Relaxed structures from a DFT study of these cases:
- the reaction [C2H3O2]* + HfCl4 → Cl* + [C2H3O2]HfCl3* at a full inhibitor layer of acetic acid (bound by AcOH + OH* → C2H3O2* + H2O; 4.1 per nm²), less one molecule per cell, on amorphous TiO2 with 4.1 OH per nm²
- the reaction O-H* + HfCl4 → O-HfCl3* + HCl at a full inhibitor layer of acetic acid (bound by AcOH + OH* → C2H3O2* + H2O; 4.1 per nm²), less one molecule per cell, on amorphous TiO2 with 4.1 OH per nm²
- HfCl4 adsorbed on a full inhibitor layer of acetic acid (bound by AcOH + OH* → C2H3O2* + H2O; 4.1 per nm²), less one molecule per cell, on amorphous TiO2 with 4.1 OH per nm²
- the reaction [C2H3O2]* + HfCl4 → Cl* + [C2H3O2]HfCl3* at a full inhibitor layer of acetic acid (bound by AcOH + OH* → C2H3O2* + H2O; 4.1 per nm²) on amorphous TiO2 with 4.1 OH per nm²
- HfCl4 adsorbed on a full inhibitor layer of acetic acid (bound by AcOH + OH* → C2H3O2* + H2O; 4.1 per nm²) on amorphous TiO2 with 4.1 OH per nm²

They can include metastable forms and reference structures, such as a clean host or a free molecule. Learned potentials proposed many of the starting structures, and made any amorphous part.

A slab (C10H16O80Ti36), relaxed in r2SCAN+rVV10 with the first 47 atoms held:
142
Lattice="13 0 0 -6.5 11.2583 0 0 0 27.5" pbc="T T F"
O 7.145 3.862 6
O -3.152 5.491 6.403
O 4.19 3.112 6.476
O 3.922 0.177 6.751
Ti 8.773 4.061 6.781
O -2.293 8.465 6.923
O 9.6 2.466 7.042
Ti 5.65 3.967 7.069
Ti -2.344 6.75 7.476
Ti 3.905 1.723 7.724
O 5.365 5.664 7.66
Ti -2.189 10.043 7.885
O -0.652 6.258 7.987
Ti 9.406 1.253 8.396
O 8.118 4.448 8.43
O 4.618 8.38 8.356
O 4.009 11.092 8.418
O 5.609 2.754 8.466
O 7.615 0.843 8.588
O 2.293 1.978 8.579
O -0.467 9.516 8.633
O -3.709 9.711 8.83
Ti 5.281 6.845 9.042
O 4.681 0.531 9.054
O -3.212 6.684 9.059
O 7.301 7.459 9.077
O 1.489 4.777 9.332
O 6.505 10.214 9.357
Ti 4.756 9.804 9.48
Ti 6.247 1.338 9.596
Ti 8.244 5.801 9.605
Ti 0.101 5.889 9.558
Ti -5.105 9.102 9.731
O 9.809 2.031 9.945
O 3.756 6.204 9.909
Ti 1.299 1.832 10.098
Ti 0.307 9.35 10.187
O 2.165 9.78 10.227
O -0.526 1.768 10.281
O 6.402 5.481 10.282
O 0.693 7.411 10.531
Ti 2.87 4.807 10.566
O -1.097 5.112 10.661
O 4.293 3.589 10.766
O 5.373 8.192 10.752
O -0.17 11.157 10.923
O 1.778 0.325 10.963
O 8.954 4.972 11.126
Ti 10.961 1.425 11.196
O 6.764 2.583 11.181
O 4.349 10.741 11.241
O 1.828 3.09 11.312
O -1.359 8.94 11.298
Ti 5.792 4.27 11.448
O -4.36 8.712 11.395
Ti -2.413 4.836 11.86
Ti 2.64 10.228 11.93
O 1.96 5.511 12.096
O 8.821 0.805 12.21
O 10.858 2.943 12.256
O 4.699 5.742 12.289
Ti 1.563 7.327 12.274
O 3.152 8.162 12.35
Ti -2.83 8.535 12.294
O 0.927 9.331 12.336
Ti 5.168 7.674 12.423
O -2.453 6.703 12.499
Ti 2.316 0.192 12.729
Ti -0.676 10.371 12.679
Ti 7.474 1.865 12.796
O -2.583 10.539 12.787
O 6.856 7.227 12.979
Ti 1.832 3.504 13.168
O 6.119 4.04 13.405
O 6.309 0.704 13.481
O 5.534 9.295 13.5
O 11.442 0.947 13.601
O 2.302 1.779 13.583
O 0.182 3.713 13.708
O -5.181 10.388 13.704
O -2.266 4.689 13.793
O -3.71 8.166 14.047
Ti 7.448 8.574 14.039
O 3.016 10.069 13.974
Ti -1.425 2.839 14.123
Ti 4.64 5.157 14.064
O 1.235 7.359 14.109
O -0.902 9.056 14.107
O 8.192 2.721 14.302
O 3.131 4.277 14.278
Ti -2.999 6.321 14.337
O 4.258 7.05 14.356
Ti 4.764 10.646 14.524
O 8.381 5.622 14.803
Ti 2.924 8.378 14.811
Ti 7.209 4.299 15.142
Ti -0.269 7.872 15.282
O -1.7 6.813 15.497
O 0.008 2.02 15.554
O 10.565 2.865 15.608
O 5.73 5.46 15.617
H 4.063 1.068 15.655
O 5.83 2.771 15.735
O 6.865 8.082 15.72
O 6.173 11.074 15.799
O 4.288 8.988 15.885
H -1.356 10.919 15.865
C 0.322 0.907 16
O 1.406 9.183 15.977
O 10.067 0.303 16.137
C 6.069 1.583 16.06
Ti 8.918 2.287 16.106
C 4.902 0.662 16.213
Ti 5.311 7.343 16.152
O 7.242 1.121 16.287
H 2.199 0.032 16.363
O 2.905 6.938 16.403
O 0.734 6.51 16.603
O 8.108 3.735 16.678
H 2.402 4.176 16.754
C 1.932 6.213 16.806
C 1.542 0.753 16.854
H 2.054 1.702 16.988
O -0.471 8.954 17.022
C 0.736 9.31 17.065
H 4.634 0.596 17.271
C 10.204 0.512 17.389
C 2.275 4.945 17.523
H 1.266 0.319 17.818
O 9.539 1.469 17.889
H 4.846 10.012 17.857
O 5.332 7.165 17.964
H 3.221 5.05 18.053
H 1.465 4.65 18.187
H 1.4 10.906 18.247
C 1.358 9.816 18.306
C 4.599 10.98 18.279
H 12.017 0.297 18.416
H 6.176 7.112 18.424
H 2.373 9.428 18.383
H 0.76 9.526 19.166
H 4.129 10.892 19.258

A slab (C10Cl4H16HfO80Ti36), relaxed in r2SCAN+rVV10 with the first 47 atoms held:
147
Lattice="13 0 0 -6.5 11.2583 0 0 0 30" pbc="T T F"
O 7.145 3.862 6
O -3.152 5.491 6.403
O 4.19 3.112 6.476
O 3.922 0.177 6.751
Ti 8.773 4.061 6.781
O -2.293 8.465 6.923
O 9.6 2.466 7.042
Ti 5.65 3.967 7.07
Ti -2.344 6.75 7.475
Ti 3.905 1.723 7.724
O 5.365 5.664 7.66
Ti -2.189 10.043 7.885
O -0.652 6.258 7.987
Ti 9.406 1.253 8.396
O 8.118 4.448 8.43
O 4.618 8.38 8.356
O 4.009 11.092 8.418
O 5.609 2.754 8.466
O 7.615 0.843 8.588
O 2.293 1.978 8.579
O -0.467 9.516 8.633
O -3.709 9.711 8.83
Ti 5.281 6.845 9.042
O 4.681 0.531 9.054
O -3.212 6.684 9.059
O 7.301 7.459 9.077
O 1.489 4.777 9.332
O 6.505 10.214 9.357
Ti 4.756 9.804 9.48
Ti 6.247 1.338 9.596
Ti 8.244 5.801 9.605
Ti 0.101 5.889 9.558
Ti -5.105 9.102 9.731
O 9.809 2.031 9.945
O 3.756 6.204 9.909
Ti 1.299 1.832 10.098
Ti 0.307 9.35 10.187
O 2.165 9.78 10.227
O -0.526 1.768 10.281
O 6.402 5.481 10.282
O 0.693 7.411 10.531
Ti 2.87 4.807 10.566
O -1.097 5.112 10.661
O 4.293 3.589 10.766
O 5.373 8.192 10.752
O -0.17 11.157 10.923
O 1.778 0.325 10.963
O 6.786 2.587 11.078
O 8.969 5.003 11.141
Ti 10.961 1.456 11.204
O 4.342 10.777 11.246
O 1.833 3.089 11.336
O -1.358 8.941 11.297
Ti 5.798 4.231 11.428
O -4.359 8.707 11.397
Ti -2.403 4.866 11.873
Ti 2.612 10.332 11.926
O 2.011 5.516 12.114
O 8.733 0.842 12.152
O 10.914 2.99 12.264
Ti 1.588 7.335 12.254
Ti -2.829 8.55 12.29
O 0.94 9.334 12.337
O 4.825 5.718 12.367
Ti 5.227 7.646 12.432
O -2.395 6.729 12.528
O 3.191 8.128 12.453
Ti 2.332 0.212 12.736
Ti -0.668 10.389 12.66
Ti 7.346 1.939 12.784
O -2.587 10.528 12.784
O 6.92 7.229 13.018
Ti 1.924 3.528 13.19
O 6.052 3.754 13.317
O 6.214 0.738 13.453
O 5.583 9.314 13.466
O 11.449 1.009 13.608
O 2.364 1.801 13.6
O 0.257 3.72 13.728
O -5.155 10.416 13.728
O -2.22 4.724 13.822
O 3.058 10.114 13.913
O 8.367 2.639 14.138
Ti -1.382 2.895 14.132
Ti 4.916 5.03 14.109
O 1.275 7.375 14.093
O -3.686 8.165 14.073
Ti 7.473 8.597 14.071
O -0.869 9.089 14.121
O 3.326 4.277 14.261
Ti -2.871 6.377 14.385
O 4.393 7.049 14.385
Ti 4.794 10.655 14.465
Ti 2.998 8.331 14.654
O 8.575 5.657 15.123
Ti -0.18 7.957 15.289
O -1.582 6.839 15.516
O -0.041 2.059 15.568
O 10.542 2.966 15.64
O 6.848 8.082 15.729
H -1.436 10.998 15.718
H 4.556 1.417 15.782
Ti 8.891 2.325 15.803
O 5.808 5.503 15.849
O 4.289 9.101 15.825
O 6.155 11.11 15.802
O 1.499 9.187 15.91
C 0.292 0.946 16.012
O 7.312 0.997 16.015
O 10.018 0.473 16.119
Ti 5.219 7.498 16.221
O 2.99 6.992 16.329
C 4.993 0.604 16.374
H 2.268 1.524 16.5
Ti 7.549 5.334 16.48
O 0.835 6.556 16.622
C 6.343 1.058 16.818
C 2.034 6.305 16.846
C 1.502 0.857 16.888
O 7.978 3.585 16.945
H -4.637 11.091 16.947
O -0.334 9.026 17.033
H 2.889 4.401 17.104
C 0.909 9.248 17.052
H 4.363 0.399 17.234
C 10.066 0.624 17.375
C 2.432 5.171 17.733
H 1.241 1.201 17.892
O 9.287 1.516 17.856
H 4.843 10.237 17.873
O 6.461 1.522 17.994
O 5.193 7.409 18.031
Cl 8.333 6.671 18.083
H 1.567 4.761 18.245
H 2.69 9.255 18.197
C 1.635 9.488 18.316
C 4.493 11.177 18.289
H 11.849 0.583 18.438
H 3.197 5.502 18.436
H 5.975 7.248 18.576
H 1.508 10.531 18.621
Hf 7.874 2.745 18.997
H 1.185 8.882 19.101
H 4.017 11.053 19.26
Cl 6.153 4.307 19.46
Cl 9.783 3.932 19.709
Cl 7.79 1.182 20.759

A slab (C10Cl4H16HfO80Ti36), relaxed in r2SCAN+rVV10 with the first 47 atoms held:
147
Lattice="13 0 0 -6.5 11.2583 0 0 0 30" pbc="T T F"
O 7.145 3.862 6
O -3.152 5.491 6.403
O 4.19 3.112 6.476
O 3.922 0.177 6.751
Ti 8.773 4.061 6.781
O -2.293 8.465 6.923
O 9.6 2.466 7.042
Ti 5.65 3.967 7.07
Ti -2.344 6.75 7.475
Ti 3.905 1.723 7.724
O 5.365 5.664 7.66
Ti -2.189 10.043 7.885
O -0.652 6.258 7.987
Ti 9.406 1.253 8.396
O 8.118 4.448 8.43
O 4.618 8.38 8.356
O 4.009 11.092 8.418
O 5.609 2.754 8.466
O 7.615 0.843 8.588
O 2.293 1.978 8.579
O -0.467 9.516 8.633
O -3.709 9.711 8.83
Ti 5.281 6.845 9.042
O 4.681 0.531 9.054
O -3.212 6.684 9.059
O 7.301 7.459 9.077
O 1.489 4.777 9.332
O 6.505 10.214 9.357
Ti 4.756 9.804 9.48
Ti 6.247 1.338 9.596
Ti 8.244 5.801 9.605
Ti 0.101 5.889 9.558
Ti -5.105 9.102 9.731
O 9.809 2.031 9.945
O 3.756 6.204 9.909
Ti 1.299 1.832 10.098
Ti 0.307 9.35 10.187
O 2.165 9.78 10.227
O -0.526 1.768 10.281
O 6.402 5.481 10.282
O 0.693 7.411 10.531
Ti 2.87 4.807 10.566
O -1.097 5.112 10.661
O 4.293 3.589 10.766
O 5.373 8.192 10.752
O -0.17 11.157 10.923
O 1.778 0.325 10.963
O 6.786 2.587 11.076
O 8.969 5.003 11.142
Ti 10.962 1.459 11.205
O 4.34 10.781 11.248
O 1.832 3.088 11.336
O -1.356 8.941 11.298
Ti 5.801 4.228 11.424
O -4.356 8.707 11.396
Ti -2.403 4.868 11.874
Ti 2.608 10.345 11.927
O 2.013 5.514 12.115
O 8.725 0.849 12.155
O 10.916 2.992 12.265
Ti 1.589 7.336 12.255
Ti -2.828 8.549 12.293
O 0.941 9.336 12.339
O 4.832 5.713 12.368
Ti 5.227 7.642 12.43
O -2.395 6.729 12.528
O 3.192 8.121 12.456
Ti 2.334 0.211 12.733
Ti -0.666 10.39 12.657
Ti 7.333 1.954 12.797
O -2.585 10.528 12.783
O 6.921 7.226 13.016
Ti 1.93 3.527 13.19
O 6.066 3.746 13.312
O 6.21 0.741 13.454
O 5.586 9.311 13.463
O 11.457 1.01 13.607
O 2.369 1.798 13.597
O 0.264 3.716 13.733
O -5.149 10.413 13.73
O -2.217 4.724 13.823
O 3.06 10.114 13.909
O 8.374 2.639 14.145
Ti -1.376 2.896 14.132
Ti 4.923 5.028 14.11
O 1.274 7.375 14.094
O -3.686 8.163 14.074
Ti 7.471 8.595 14.071
O -0.872 9.09 14.121
O 3.336 4.272 14.259
Ti -2.871 6.376 14.389
O 4.392 7.041 14.386
Ti 4.796 10.655 14.461
Ti 3 8.332 14.652
O 8.577 5.658 15.131
Ti -0.18 7.96 15.288
O -1.579 6.839 15.518
O -0.019 2.05 15.575
O 10.557 2.963 15.642
O 6.847 8.078 15.727
H -1.433 11.059 15.7
Ti 8.9 2.331 15.807
O 5.812 5.5 15.849
O 4.29 9.099 15.821
O 6.154 11.102 15.793
H 4.511 1.454 15.931
O 1.502 9.192 15.904
C 0.309 0.931 16.001
O 7.313 1.012 16.025
O 10.023 0.47 16.115
Ti 5.216 7.494 16.221
H 2.224 0.123 16.272
O 2.994 6.996 16.335
C 5.002 0.608 16.426
Ti 7.554 5.339 16.491
O 0.84 6.556 16.627
C 1.546 0.777 16.825
C 6.358 1.067 16.845
C 2.04 6.303 16.847
H 2.018 1.739 17.006
O 7.995 3.591 16.95
O -0.327 9.029 17.033
C 0.916 9.255 17.047
H 2.789 4.358 17.05
H 4.418 0.317 17.295
C 10.083 0.628 17.37
C 2.44 5.155 17.713
H 1.314 0.274 17.764
O 9.307 1.521 17.853
H 4.878 10.254 17.868
O 6.493 1.53 18.019
O 5.207 7.406 18.031
Cl 8.359 6.685 18.078
H 2.7 9.267 18.185
H 1.594 4.796 18.293
C 1.645 9.503 18.307
C 4.519 11.191 18.282
H 11.866 0.61 18.43
H 3.277 5.438 18.351
H 5.994 7.263 18.573
H 1.522 10.549 18.605
Hf 7.91 2.757 19.006
H 1.197 8.903 19.098
H 4.044 11.063 19.254
Cl 6.196 4.327 19.466
Cl 9.828 3.943 19.694
Cl 7.842 1.199 20.775
